Relaxed structures from a DFT study of these cases:
- (cyclopentadienyl)tris(dimethylamido)hafnium adsorbed on a full inhibitor layer of bis(dimethylamino)dimethylsilane (bound by SiMe2(NMe2)2 → SiC6H17N2* + ½ H2; 1.9 per nm²) on bare Ru(0001)
- the reaction HfCp(NMe2)3 → C11H22HfN3* + H* (by C-H scission; HfCp(NMe2)3 = (cyclopentadienyl)tris(dimethylamido)hafnium) at a full inhibitor layer of bis(dimethylamino)dimethylsilane (bound by SiMe2(NMe2)2 → SiC6H17N2* + ½ H2; 1.9 per nm²) on bare Ru(0001)
- the reaction HfCp(NMe2)3 → Hf(C5H5)(NMe2)2* + NMe2* (HfCp(NMe2)3 = (cyclopentadienyl)tris(dimethylamido)hafnium) at a full inhibitor layer of bis(dimethylamino)dimethylsilane (bound by SiMe2(NMe2)2 → SiC6H17N2* + ½ H2; 1.9 per nm²) on bare Ru(0001)
- the reaction [C6H17N2Si]* + HfCp(NMe2)3 → NMe2* + [C6H17N2Si]Hf(C5H5)(NMe2)2* (HfCp(NMe2)3 = (cyclopentadienyl)tris(dimethylamido)hafnium) at a full inhibitor layer of bis(dimethylamino)dimethylsilane (bound by SiMe2(NMe2)2 → SiC6H17N2* + ½ H2; 1.9 per nm²) on bare Ru(0001)
- (cyclopentadienyl)tris(dimethylamido)hafnium adsorbed on a full inhibitor layer of bis(dimethylamino)dimethylsilane (bound by SiMe2(NMe2)2 → SiC6H17N2* + ½ H2; 1.9 per nm²), less one molecule per cell, on bare Ru(0001)
- the reaction HfCp(NMe2)3 → C11H22HfN3* + H* (by C-H scission; HfCp(NMe2)3 = (cyclopentadienyl)tris(dimethylamido)hafnium) at a full inhibitor layer of bis(dimethylamino)dimethylsilane (bound by SiMe2(NMe2)2 → SiC6H17N2* + ½ H2; 1.9 per nm²), less one molecule per cell, on bare Ru(0001)

They can include metastable forms and reference structures, such as a clean host or a free molecule. Learned potentials proposed many of the starting structures, and made any amorphous part.

A slab (C29H74HfN9Ru100Si3), relaxed in r2SCAN+rVV10 with the first 50 atoms held:
216
Lattice="13.485 0 0 -6.7425 11.6784 0 0 0 30" pbc="T T F"
Ru 0 1.557 6
Ru 2.697 1.557 6
Ru 5.394 1.557 6
Ru 8.091 1.557 6
Ru 10.788 1.557 6
Ru -1.349 3.893 6
Ru 1.348 3.893 6
Ru 4.045 3.893 6
Ru 6.742 3.893 6
Ru 9.439 3.893 6
Ru -2.697 6.229 6
Ru 0 6.229 6
Ru 2.697 6.229 6
Ru 5.394 6.229 6
Ru 8.091 6.229 6
Ru -4.046 8.564 6
Ru -1.349 8.564 6
Ru 1.348 8.564 6
Ru 4.045 8.564 6
Ru 6.742 8.564 6
Ru -5.394 10.9 6
Ru -2.697 10.9 6
Ru 0 10.9 6
Ru 2.697 10.9 6
Ru 5.394 10.9 6
Ru 1.348 0.779 8.126
Ru 4.045 0.779 8.126
Ru 6.742 0.779 8.126
Ru 9.439 0.779 8.126
Ru 12.136 0.779 8.126
Ru 0 3.114 8.126
Ru 2.697 3.114 8.126
Ru 5.394 3.114 8.126
Ru 8.091 3.114 8.126
Ru 10.788 3.114 8.126
Ru -1.349 5.45 8.126
Ru 1.348 5.45 8.126
Ru 4.045 5.45 8.126
Ru 6.742 5.45 8.126
Ru 9.439 5.45 8.126
Ru -2.697 7.786 8.126
Ru 0 7.786 8.126
Ru 2.697 7.786 8.126
Ru 5.394 7.786 8.126
Ru 8.091 7.786 8.126
Ru -4.046 10.121 8.126
Ru -1.349 10.121 8.126
Ru 1.348 10.121 8.126
Ru 4.045 10.121 8.126
Ru 6.742 10.121 8.126
Ru 2.693 1.554 10.241
Ru 8.08 1.574 10.237
Ru -1.328 3.882 10.229
Ru 1.348 3.885 10.24
Ru 9.436 3.887 10.244
Ru -2.695 6.231 10.25
Ru -1.363 8.56 10.238
Ru 1.348 8.567 10.236
Ru 6.738 8.575 10.234
Ru -5.406 10.907 10.246
Ru 2.705 10.886 10.245
Ru 0.002 1.565 10.259
Ru 5.386 1.562 10.258
Ru 10.794 1.564 10.251
Ru 4.057 3.899 10.253
Ru 6.732 3.896 10.265
Ru -0.01 6.228 10.258
Ru 2.713 6.226 10.252
Ru 5.4 6.222 10.25
Ru 8.096 6.231 10.251
Ru -4.033 8.553 10.27
Ru 4.047 8.576 10.252
Ru -2.694 10.907 10.26
Ru -0.006 10.884 10.27
Ru 5.387 10.894 10.259
Ru 1.347 0.793 12.294
Ru 4.028 0.776 12.276
Ru 6.719 0.767 12.283
Ru 9.393 0.805 12.271
Ru 12.165 0.762 12.288
Ru 2.653 3.094 12.273
Ru 8.113 3.133 12.276
Ru 10.795 3.128 12.321
Ru -1.326 5.433 12.32
Ru 1.354 5.488 12.279
Ru 4.027 5.49 12.333
Ru 9.442 5.46 12.286
Ru 0.041 7.765 12.27
Ru 2.662 7.794 12.281
Ru 5.418 7.818 12.263
Ru 8.081 7.804 12.295
Ru 6.759 10.122 12.281
Ru -4.087 10.157 12.305
Ru 1.373 10.172 12.325
Ru 0.009 3.125 12.405
Ru 5.363 3.101 12.373
Ru 6.775 5.458 12.365
Ru -1.352 10.09 12.352
Ru 4.075 10.118 12.415
Ru -2.659 7.834 12.473
H -4.027 7.029 13.377
C 1.487 11.494 14.039
H 8.853 0.787 14.105
C -1.187 3.754 14.061
H 11.231 3.312 14.194
H -1.386 4.886 14.21
H -1.253 9.639 14.189
H -4.473 9.836 14.336
H 7.243 0.143 14.411
C -1.958 8.703 14.381
H 12.418 0.147 14.52
C 3.848 5.694 14.467
H 10.819 0.934 14.605
N 5.158 3.094 14.65
H 3.019 3.155 14.63
N 6.845 5.481 14.643
H 6.008 7.409 14.634
H -3.135 11.025 14.647
H 3.741 1.536 14.741
H 8.285 3.913 14.715
H 2.005 8.134 14.745
N 4.06 10.477 14.703
H 1.193 1.543 14.848
H 7.146 2.426 14.825
H 2.918 5.226 14.807
H 0.407 6.066 14.834
H 3.814 6.734 14.802
H -1.242 7.962 14.758
H 7.755 7.372 14.87
C 11.419 0.106 14.989
H 8.914 5.519 15.01
H 5.893 9.523 15.039
H 5.907 1.209 15.103
C 3.841 2.576 15.072
C 6.815 6.871 15.13
C -3.69 10.175 15.083
Si 5.266 4.798 15.161
C 8.061 4.861 15.207
C 6.178 2.248 15.283
H 4.467 8.493 15.267
Si 2.354 10.493 15.315
C 4.869 9.489 15.427
N -2.817 9.101 15.458
C 1.817 8.759 15.623
H 0.678 0.103 15.738
C 0.931 1.168 15.845
H 0.738 8.733 15.796
Si -0.627 3.477 15.852
C 0.637 5.906 15.896
H -4.271 10.569 15.927
H 8.83 1.558 16.036
H 11.553 0.24 16.065
H 1.606 6.366 16.079
H 3.727 2.609 16.165
N 0.725 4.492 16.201
H 6.672 6.911 16.217
H 7.976 4.701 16.291
N -0.184 1.898 16.398
H 6.237 2.413 16.367
H -1.203 10.854 16.425
H 1.825 1.225 16.491
H 10.456 3.414 16.529
H -0.112 6.451 16.494
H 2.308 8.306 16.486
H 4.89 9.704 16.508
H -2.365 5.045 16.556
H 7.585 8.895 16.562
H 4.834 0.745 16.835
C -2.154 4.002 16.819
N 2.272 11.303 16.853
C 8.983 1.064 16.995
C 5.307 4.806 17.056
H 2.457 4.752 17.337
C -1.492 11.504 17.259
H 9.922 1.445 17.421
C 1.488 4.245 17.41
H 4.973 5.78 17.424
H 8.593 6.544 17.436
H 1.674 3.178 17.54
H 4.617 4.065 17.466
H 6.286 4.61 17.502
C 8.043 8.71 17.521
Hf -2.995 8.999 17.548
H 12.769 0.327 17.689
C -0.512 1.408 17.718
H 8.172 1.377 17.67
H 6.172 0.098 17.799
H -2.049 3.952 17.904
C 8.578 7.476 17.982
H -0.086 9.485 17.993
H 12.092 1.901 18.124
H 2.598 9.598 18.051
C 2.585 10.683 18.127
N -2.472 10.882 18.128
H 0.667 7.911 18.249
H 1.001 4.615 18.328
N -1.442 7.882 18.279
H 0.319 1.554 18.431
C -0.178 8.55 18.546
C -5.234 9.676 18.529
H -5.501 10.72 18.464
H 3.565 11.011 18.507
H -0.596 5.987 18.631
H 3.454 1.072 18.669
H -2.351 6.04 18.735
H 1.836 10.956 18.884
C -1.447 6.602 18.953
C 3.871 0.16 19.131
C -4.399 7.689 19.284
H -0.059 8.778 19.617
C -4.589 9.042 19.618
H 4.731 0.482 19.738
H -3.621 11.432 19.806
H -3.929 6.95 19.912
H -1.363 6.721 20.046
H -4.285 9.505 20.543

A slab (C18H51N6Ru100Si3), relaxed in r2SCAN+rVV10 with the first 50 atoms held:
178
Lattice="13.485 0 0 -6.7425 11.6784 0 0 0 25" pbc="T T F"
Ru 0 1.557 6
Ru 2.697 1.557 6
Ru 5.394 1.557 6
Ru 8.091 1.557 6
Ru 10.788 1.557 6
Ru -1.349 3.893 6
Ru 1.348 3.893 6
Ru 4.045 3.893 6
Ru 6.742 3.893 6
Ru 9.439 3.893 6
Ru -2.697 6.229 6
Ru 0 6.229 6
Ru 2.697 6.229 6
Ru 5.394 6.229 6
Ru 8.091 6.229 6
Ru -4.046 8.564 6
Ru -1.349 8.564 6
Ru 1.348 8.564 6
Ru 4.045 8.564 6
Ru 6.742 8.564 6
Ru -5.394 10.9 6
Ru -2.697 10.9 6
Ru 0 10.9 6
Ru 2.697 10.9 6
Ru 5.394 10.9 6
Ru 1.348 0.779 8.126
Ru 4.045 0.779 8.126
Ru 6.742 0.779 8.126
Ru 9.439 0.779 8.126
Ru 12.136 0.779 8.126
Ru 0 3.114 8.126
Ru 2.697 3.114 8.126
Ru 5.394 3.114 8.126
Ru 8.091 3.114 8.126
Ru 10.788 3.114 8.126
Ru -1.349 5.45 8.126
Ru 1.348 5.45 8.126
Ru 4.045 5.45 8.126
Ru 6.742 5.45 8.126
Ru 9.439 5.45 8.126
Ru -2.697 7.786 8.126
Ru 0 7.786 8.126
Ru 2.697 7.786 8.126
Ru 5.394 7.786 8.126
Ru 8.091 7.786 8.126
Ru -4.046 10.121 8.126
Ru -1.349 10.121 8.126
Ru 1.348 10.121 8.126
Ru 4.045 10.121 8.126
Ru 6.742 10.121 8.126
Ru 0.003 1.554 10.25
Ru 5.396 1.556 10.249
Ru 8.092 1.557 10.242
Ru -1.362 3.88 10.224
Ru 1.35 3.884 10.247
Ru 2.705 6.233 10.24
Ru 5.404 6.224 10.237
Ru -1.343 8.566 10.203
Ru 4.041 8.574 10.246
Ru -2.701 10.911 10.247
Ru 2.698 1.561 10.259
Ru 10.787 1.564 10.252
Ru 4.066 3.89 10.254
Ru 6.738 3.904 10.276
Ru 9.443 3.891 10.258
Ru -2.705 6.228 10.27
Ru -0.011 6.232 10.253
Ru 8.081 6.223 10.259
Ru -4.049 8.56 10.256
Ru 1.345 8.563 10.253
Ru 6.748 8.568 10.252
Ru -5.395 10.902 10.258
Ru 0.013 10.897 10.259
Ru 2.693 10.898 10.267
Ru 5.39 10.899 10.25
Ru 12.146 0.733 12.295
Ru 1.358 0.759 12.307
Ru 4.03 0.758 12.294
Ru 6.764 0.756 12.27
Ru 9.448 0.796 12.297
Ru 0 3.102 12.315
Ru 2.719 3.116 12.31
Ru 8.146 3.107 12.29
Ru -1.364 5.42 12.319
Ru 3.995 5.426 12.297
Ru 1.347 5.494 12.261
Ru 9.414 5.473 12.301
Ru -2.7 7.785 12.329
Ru -0.028 7.791 12.326
Ru 2.687 7.776 12.267
Ru 5.386 7.815 12.289
Ru 8.126 7.801 12.29
Ru -4.089 10.138 12.297
Ru -1.361 10.136 12.298
Ru 4.06 10.146 12.296
Ru 6.752 10.142 12.305
Ru 5.442 3.045 12.372
Ru 10.808 3.119 12.401
Ru 6.725 5.49 12.394
Ru 1.38 10.092 12.413
C -1.386 3.799 14.006
C -1.222 8.624 13.96
H -0.277 3.414 14.128
H -1.485 9.762 14.111
C 3.436 4.73 14.244
H -1.255 4.924 14.211
H 2.989 3.699 14.337
H -2.156 8.111 14.336
H 4.656 7.129 14.385
H 6.285 7.913 14.435
H 7.712 3.381 14.539
N 5.641 2.947 14.666
N 6.301 5.801 14.674
H 1.536 6.716 14.725
H 5.046 0.929 14.822
H 7.304 1.685 14.791
H 2.732 5.364 14.784
H 2.976 8.437 14.839
N 1.336 9.774 14.79
C 5.647 7.117 14.866
H 3.411 10.146 14.939
H 8.478 0.129 15.036
H 10.919 0.832 15.079
H 3.75 2.073 15.144
C 7.032 2.699 15.068
Si 5.053 4.566 15.102
H 0.015 11.38 15.097
H 9.554 1.925 15.158
H 8.099 6.758 15.157
C 4.813 1.89 15.295
H 8.195 5.013 15.31
H -2.543 6.037 15.265
Si 0.07 8.55 15.283
C 2.679 9.396 15.266
C 1.017 11.074 15.398
H 0.988 1.605 15.458
C 7.546 5.869 15.475
H 0.158 6.14 15.645
C 0.909 6.929 15.593
C 10.479 1.645 15.664
Si 11.574 3.144 15.709
H 13.027 0.676 15.853
H 5.516 7.362 15.929
H -2.406 9.9 15.926
C 0.223 1.437 16.237
H 7.178 2.827 16.152
C -2.644 5.825 16.333
H 5.023 1.824 16.371
H 1.182 3.959 16.361
H 2.712 9.33 16.365
H 7.318 5.959 16.546
H 1.521 6.888 16.497
H 1.067 11.035 16.496
N -0.488 2.654 16.587
N 10.771 4.401 16.583
H 10.25 1.273 16.667
H -3.571 6.309 16.667
N -0.68 9.021 16.77
H -1.82 6.319 16.872
C -1.877 9.83 16.877
C 4.866 4.639 16.972
H 0.731 1.029 17.121
C 0.414 3.664 17.097
H -1.651 10.854 17.216
H 4.042 3.991 17.28
H 4.613 5.651 17.3
H -0.138 4.56 17.387
H 5.76 4.33 17.52
H -2.568 9.389 17.607
H 0.941 3.29 17.984
C 10.374 4.119 17.95
H 0.88 8.286 17.979
H 10.343 3.045 18.135
C -0.032 8.876 18.058
H 9.377 4.533 18.156
H 0.236 9.852 18.491
H -2.415 4.56 18.681
H -0.696 8.374 18.776

A slab (C29H74HfN9Ru100Si3), relaxed in r2SCAN+rVV10 with the first 50 atoms held:
216
Lattice="13.485 0 0 -6.7425 11.6784 0 0 0 30" pbc="T T F"
Ru 0 1.557 6
Ru 2.697 1.557 6
Ru 5.394 1.557 6
Ru 8.091 1.557 6
Ru 10.788 1.557 6
Ru -1.349 3.893 6
Ru 1.348 3.893 6
Ru 4.045 3.893 6
Ru 6.742 3.893 6
Ru 9.439 3.893 6
Ru -2.697 6.229 6
Ru 0 6.229 6
Ru 2.697 6.229 6
Ru 5.394 6.229 6
Ru 8.091 6.229 6
Ru -4.046 8.564 6
Ru -1.349 8.564 6
Ru 1.348 8.564 6
Ru 4.045 8.564 6
Ru 6.742 8.564 6
Ru -5.394 10.9 6
Ru -2.697 10.9 6
Ru 0 10.9 6
Ru 2.697 10.9 6
Ru 5.394 10.9 6
Ru 1.348 0.779 8.126
Ru 4.045 0.779 8.126
Ru 6.742 0.779 8.126
Ru 9.439 0.779 8.126
Ru 12.136 0.779 8.126
Ru 0 3.114 8.126
Ru 2.697 3.114 8.126
Ru 5.394 3.114 8.126
Ru 8.091 3.114 8.126
Ru 10.788 3.114 8.126
Ru -1.349 5.45 8.126
Ru 1.348 5.45 8.126
Ru 4.045 5.45 8.126
Ru 6.742 5.45 8.126
Ru 9.439 5.45 8.126
Ru -2.697 7.786 8.126
Ru 0 7.786 8.126
Ru 2.697 7.786 8.126
Ru 5.394 7.786 8.126
Ru 8.091 7.786 8.126
Ru -4.046 10.121 8.126
Ru -1.349 10.121 8.126
Ru 1.348 10.121 8.126
Ru 4.045 10.121 8.126
Ru 6.742 10.121 8.126
Ru -0.015 1.55 10.243
Ru 2.698 1.553 10.235
Ru 8.095 1.557 10.244
Ru -1.355 3.877 10.235
Ru 1.349 3.9 10.244
Ru 4.058 3.895 10.243
Ru -2.7 6.217 10.236
Ru 2.704 6.227 10.248
Ru 5.397 6.219 10.249
Ru -4.06 8.573 10.232
Ru -1.336 8.576 10.234
Ru 4.054 8.568 10.247
Ru 6.748 8.562 10.249
Ru -5.389 10.898 10.243
Ru 10.78 1.541 10.252
Ru 5.395 1.558 10.254
Ru 6.733 3.897 10.271
Ru 9.435 3.883 10.253
Ru -0.003 6.248 10.261
Ru 8.076 6.235 10.282
Ru 1.338 8.575 10.262
Ru -2.7 10.901 10.26
Ru 0.009 10.89 10.27
Ru 2.684 10.905 10.261
Ru 5.393 10.922 10.284
Ru -2.681 7.768 12.246
Ru 4.031 0.732 12.28
Ru 1.368 0.773 12.279
Ru 6.754 0.764 12.286
Ru 9.417 0.808 12.305
Ru 0.057 3.111 12.252
Ru 2.668 3.099 12.256
Ru 8.104 3.087 12.284
Ru -1.343 5.387 12.291
Ru 1.332 5.431 12.277
Ru 9.424 5.438 12.271
Ru 3.989 5.462 12.35
Ru 2.722 7.785 12.254
Ru 5.396 7.816 12.274
Ru 8.136 7.851 12.35
Ru -1.332 10.146 12.291
Ru 4.069 10.132 12.285
Ru 6.706 10.136 12.287
Ru 12.148 0.825 12.41
Ru 5.371 3.073 12.365
Ru 10.769 3.145 12.35
Ru 6.725 5.461 12.381
Ru -0.001 7.778 12.375
Ru -4.04 10.094 12.381
Ru 1.35 10.118 12.416
H -2.432 8.138 14.131
N -4.485 8.867 14.111
C -2.208 4.191 14.179
H -1.309 4.874 14.246
H 3.781 10.015 14.377
C 3.633 5.478 14.489
C 0.104 7.407 14.505
N 5.164 2.953 14.641
H 10.448 4.773 14.617
H 0.87 6.624 14.646
H 3.161 8.352 14.575
H 0.919 0.663 14.676
H 6.2 1.162 14.699
H 3.897 1.257 14.691
H 0.783 2.425 14.692
H 3.039 2.806 14.692
N 6.582 5.531 14.67
H 5.48 7.359 14.719
H 7.241 7.505 14.697
C -3.377 8.164 14.743
H 7.272 9.897 14.714
H 9.04 0.208 14.849
H 8.153 4.122 14.83
H 2.719 4.943 14.776
H -1.505 10.435 14.778
N 12.429 1.386 14.9
H 7.231 2.563 14.874
H 3.539 6.486 14.903
H -0.826 6.948 14.866
N 1.717 9.879 14.853
H -3.64 7.143 15.03
C 3.084 9.377 14.955
C 0.39 1.509 15.142
C 3.921 2.286 15.081
H 8.607 5.794 15.068
C 6.414 6.929 15.104
C -5.227 9.599 15.092
C 6.271 2.151 15.166
Si 5.101 4.656 15.166
H 5.715 10.993 15.232
C 7.83 5.057 15.281
H 9.236 2.164 15.448
H 10.906 0.082 15.531
Si 11.575 2.892 15.471
H 0.37 4.55 15.462
H -4.689 10.469 15.489
C 1.701 11.206 15.467
H 0.693 11.598 15.502
C 11.975 0.205 15.643
H -3.023 8.683 15.636
Si 0.605 8.713 15.691
C -1.518 10.545 15.871
H 8.044 8.913 16.035
H 3.449 9.399 15.993
H -1.242 11.577 16.107
H 0.613 1.514 16.222
H 3.864 2.245 16.181
C 9.936 2.434 16.239
H 6.425 7.004 16.208
H -2.56 10.43 16.198
H 6.22 2.042 16.262
H 7.734 4.946 16.372
C 0.198 4.394 16.53
N -0.64 9.605 16.534
H 2.116 11.184 16.49
H 12.219 0.282 16.717
H 2.312 7.208 16.698
H 9.547 3.316 16.756
N -0.974 3.582 16.764
H 1.107 3.925 16.946
H 9.977 1.615 16.957
H 0.095 5.384 16.994
C 5.142 4.613 17.06
H 9.668 6.117 17.123
C 1.587 7.922 17.099
H 5.787 9.311 17.159
H 4.606 8.011 17.312
H 4.149 4.358 17.441
H 5.856 3.903 17.486
H 5.392 5.6 17.458
H 2.153 0.596 17.727
H 0.901 7.354 17.735
H -2.415 8.312 17.697
H 2.122 8.629 17.739
C 5.214 8.714 17.895
C -0.451 10.021 17.917
H -3.572 10.847 17.916
C 9.571 6.699 18.026
H 0.118 10.962 17.996
C -1.2 3.367 18.173
H 11.424 2.721 18.344
C -3.159 7.859 18.342
Hf 7.926 8.608 18.254
H 4.538 9.417 18.404
H -1.426 10.203 18.385
C -4.369 11.424 18.388
H 0.056 9.26 18.506
N -5.546 10.607 18.61
H -0.131 0.568 18.698
H -0.326 2.901 18.656
H -1.384 4.318 18.697
N 6.1 8.026 18.819
C 8.738 6.405 19.132
H 8.027 5.594 19.191
H 2.764 0.154 19.333
C 6.914 11.374 19.292
H 4.707 6.536 19.358
H 6.03 10.765 19.483
C -3.541 8.295 19.628
C 5.389 7.265 19.815
C 8.939 7.412 20.113
H -3.16 9.162 20.147
H 0.538 0.072 20.258
H 6.092 6.727 20.451
H 4.783 7.923 20.453
H 8.454 7.475 21.075

A slab (C29H74HfN9Ru100Si3), relaxed in r2SCAN+rVV10 with the first 50 atoms held:
216
Lattice="13.485 0 0 -6.7425 11.6784 0 0 0 30" pbc="T T F"
Ru 0 1.557 6
Ru 2.697 1.557 6
Ru 5.394 1.557 6
Ru 8.091 1.557 6
Ru 10.788 1.557 6
Ru -1.349 3.893 6
Ru 1.348 3.893 6
Ru 4.045 3.893 6
Ru 6.742 3.893 6
Ru 9.439 3.893 6
Ru -2.697 6.229 6
Ru 0 6.229 6
Ru 2.697 6.229 6
Ru 5.394 6.229 6
Ru 8.091 6.229 6
Ru -4.046 8.564 6
Ru -1.349 8.564 6
Ru 1.348 8.564 6
Ru 4.045 8.564 6
Ru 6.742 8.564 6
Ru -5.394 10.9 6
Ru -2.697 10.9 6
Ru 0 10.9 6
Ru 2.697 10.9 6
Ru 5.394 10.9 6
Ru 1.348 0.779 8.126
Ru 4.045 0.779 8.126
Ru 6.742 0.779 8.126
Ru 9.439 0.779 8.126
Ru 12.136 0.779 8.126
Ru 0 3.114 8.126
Ru 2.697 3.114 8.126
Ru 5.394 3.114 8.126
Ru 8.091 3.114 8.126
Ru 10.788 3.114 8.126
Ru -1.349 5.45 8.126
Ru 1.348 5.45 8.126
Ru 4.045 5.45 8.126
Ru 6.742 5.45 8.126
Ru 9.439 5.45 8.126
Ru -2.697 7.786 8.126
Ru 0 7.786 8.126
Ru 2.697 7.786 8.126
Ru 5.394 7.786 8.126
Ru 8.091 7.786 8.126
Ru -4.046 10.121 8.126
Ru -1.349 10.121 8.126
Ru 1.348 10.121 8.126
Ru 4.045 10.121 8.126
Ru 6.742 10.121 8.126
Ru -0.002 1.556 10.231
Ru 8.092 1.556 10.239
Ru -1.348 3.881 10.246
Ru -2.718 6.227 10.242
Ru -0.004 6.241 10.247
Ru 6.742 8.549 10.243
Ru -4.055 8.574 10.246
Ru 1.35 8.583 10.227
Ru -5.381 10.904 10.243
Ru -2.699 10.908 10.244
Ru 2.692 10.894 10.247
Ru 5.386 10.915 10.25
Ru 2.687 1.556 10.255
Ru 5.396 1.555 10.251
Ru 10.795 1.561 10.253
Ru 1.342 3.883 10.252
Ru 4.059 3.897 10.263
Ru 6.735 3.891 10.267
Ru 9.438 3.898 10.251
Ru 2.71 6.23 10.266
Ru 5.401 6.217 10.255
Ru 8.08 6.227 10.276
Ru -1.35 8.568 10.252
Ru 4.055 8.566 10.26
Ru 0.012 10.898 10.251
Ru 4.022 0.74 12.287
Ru 6.769 0.727 12.28
Ru 1.335 0.809 12.298
Ru 9.437 0.775 12.299
Ru 12.143 0.804 12.292
Ru 2.695 3.073 12.283
Ru 8.134 3.101 12.274
Ru 10.747 3.1 12.306
Ru -1.358 5.443 12.295
Ru 1.329 5.434 12.279
Ru 9.447 5.438 12.292
Ru -2.675 7.77 12.274
Ru 0.001 7.828 12.315
Ru 2.705 7.811 12.306
Ru 5.38 7.793 12.286
Ru 8.125 7.861 12.347
Ru -1.362 10.137 12.286
Ru 4.081 10.148 12.296
Ru 6.703 10.15 12.261
Ru 5.404 3.038 12.368
Ru -0.007 3.161 12.396
Ru 4.009 5.422 12.356
Ru 6.747 5.438 12.386
Ru -4.055 10.093 12.364
Ru 1.353 10.111 12.411
C -0.095 4.608 14.038
C 1.422 8.703 14.042
H -0.947 5.414 14.1
H 2.288 7.92 14.136
N -4.761 9.049 14.09
H 0.493 8.052 14.237
H 0.83 5.229 14.271
H 6.912 10.181 14.375
C 3.7 5.104 14.477
H 5.282 7.172 14.545
H -2.975 7.935 14.48
H 4.398 0.953 14.63
N 5.478 2.77 14.628
H 4.7 10.332 14.607
H 9.713 0.506 14.725
H 7.6 2.524 14.699
H 2.887 4.398 14.697
N 6.615 5.517 14.663
H 7.009 7.568 14.718
H 6.668 1.03 14.756
H 3.388 2.391 14.859
H 11.002 2.464 14.891
H 8.662 5.931 14.876
H 3.398 6.05 14.935
H -0.946 9.714 14.91
C 7.802 9.817 14.924
C 6.223 6.891 15.042
C -3.755 8.519 14.998
C 4.35 1.945 15.11
C 6.69 2.075 15.102
H 10.555 4.148 15.105
H 8.253 4.24 15.109
Si 5.253 4.464 15.174
H 1.217 1.116 15.287
C 7.917 5.253 15.306
H -5.18 10.7 15.329
H -0.539 1.138 15.381
H -0.753 6.852 15.529
H -3.26 9.337 15.529
C 11.128 3.327 15.553
Si -0.598 3.916 15.715
H -4.218 7.851 15.744
C 4.433 10.061 15.653
C 9.653 0.209 15.797
H 4.562 8.984 15.752
H 7.425 9.225 15.775
Si 1.772 9.358 15.792
C 0.367 1.342 15.957
C -0.934 10.024 15.961
N 3.089 10.466 15.983
H -1.486 10.971 16.029
H 6.083 6.99 16.13
H 8.686 0.534 16.178
H 4.422 1.792 16.198
H 6.733 2.063 16.202
H 10.448 0.751 16.318
H 5.175 10.56 16.296
N 0.399 2.707 16.421
H 7.864 5.418 16.391
N 0.411 10.182 16.443
H 10.684 3.091 16.526
C -1.061 6.545 16.53
H -2.165 6.597 16.568
H 1.589 7.006 16.642
H 3.271 7.512 16.629
H -1.493 9.285 16.552
H 0.407 0.636 16.807
C 2.252 7.857 16.825
H 2.459 2.621 16.863
N -0.558 5.23 16.873
C 5.307 4.422 17.06
H -0.676 7.29 17.237
H -3.787 11.474 17.159
C 1.519 2.985 17.292
H 4.48 3.816 17.438
H 6.234 4.019 17.477
H 1.617 4.058 17.465
H 5.168 5.425 17.471
H -3.545 8.876 17.796
C 0.448 10.636 17.82
H 2.194 8.106 17.89
H -0.042 11.616 17.915
H 7.238 6.922 18.031
H 5.187 8.233 18.037
C -0.924 4.913 18.243
H 1.479 10.737 18.164
C -3.724 11.068 18.158
H 4.911 11.614 18.155
H 1.39 2.482 18.263
H 11.999 1.652 18.372
H -2.013 4.984 18.408
H -0.612 3.903 18.506
C -3.55 9.697 18.497
H -0.081 9.947 18.496
C 11.891 0.695 18.903
H -0.443 5.614 18.939
C 7.49 7.361 19.007
C 5.492 8.651 19.006
H 8.575 7.365 19.105
N 6.945 8.695 19.134
H 5.052 9.65 19.084
C 3.057 0.136 19.369
Hf -5.767 10.542 19.408
H 2.96 1.209 19.453
N 13.097 0.352 19.626
H 11.028 0.78 19.58
H 7.079 6.692 19.776
H 5.043 8.032 19.796
C -3.461 9.592 19.894
H 0.054 2.342 20.223
C -3.573 10.897 20.448
H -3.369 8.678 20.462
C -0.085 1.338 20.65
H 0.832 1.075 21.19
H 12.596 1.399 21.397
H -3.498 11.148 21.496
